Relaxed structures from a DFT study of these cases:
- a large monolayer island on the (110) surface of Mo (Im-3m); unreconstructed, the step along [001] and the step along [1-10]
- the step along [1-11] on the (110) surface of Mo (Im-3m); unreconstructed, one layer high
- the step along [001] on the (110) surface of Mo (Im-3m); unreconstructed, one layer high
- the step along [1-10] on the (110) surface of Mo (Im-3m); unreconstructed, one layer high

They can include metastable forms, forms that only their symmetry keeps from distorting, and reference structures, such as a clean host or a free molecule. Many lattices were held, and may come from another functional.

A slab (53 Mo atoms), relaxed in PBEsol:
53
Lattice="4.4237 0 0 0 14.2487 0 0 0 24.6" pbc="T T F"
Mo 0 2.694 6.206
Mo 2.212 4.142 6.393
Mo 0 5.717 6.579
Mo 2.212 7.183 6.799
Mo 0 8.749 7.054
Mo 2.212 10.247 7.287
Mo 0 11.834 7.547
Mo 2.212 13.364 7.755
Mo 0 0.698 7.928
Mo 2.212 2.179 8.121
Mo 0 3.768 8.407
Mo 2.212 5.307 8.657
Mo 0 6.871 8.901
Mo 2.212 8.417 9.144
Mo 0 9.965 9.379
Mo 2.212 11.505 9.616
Mo 0 13.04 9.857
Mo 2.212 0.321 10.081
Mo 0 1.867 10.34
Mo 2.212 3.414 10.594
Mo 0 4.98 10.86
Mo 2.212 6.518 11.1
Mo 0 8.078 11.331
Mo 2.212 9.615 11.561
Mo 0 11.165 11.806
Mo 2.212 12.704 12.06
Mo 0 0 12.3
Mo 2.212 1.544 12.54
Mo 0 3.084 12.794
Mo 2.212 4.633 13.039
Mo 0 6.171 13.269
Mo 2.212 7.73 13.5
Mo 0 9.269 13.74
Mo 2.212 10.834 14.006
Mo 0 12.382 14.26
Mo 2.212 13.927 14.519
Mo 0 1.209 14.743
Mo 2.212 2.744 14.984
Mo 0 4.283 15.221
Mo 2.212 5.831 15.456
Mo 0 7.378 15.699
Mo 2.212 8.941 15.943
Mo 0 10.481 16.193
Mo 2.212 12.069 16.479
Mo 0 13.551 16.672
Mo 2.212 0.885 16.845
Mo 0 2.414 17.053
Mo 2.212 4.002 17.313
Mo 0 5.5 17.546
Mo 2.212 7.066 17.801
Mo 0 8.532 18.021
Mo 2.212 10.107 18.207
Mo 0 11.554 18.394
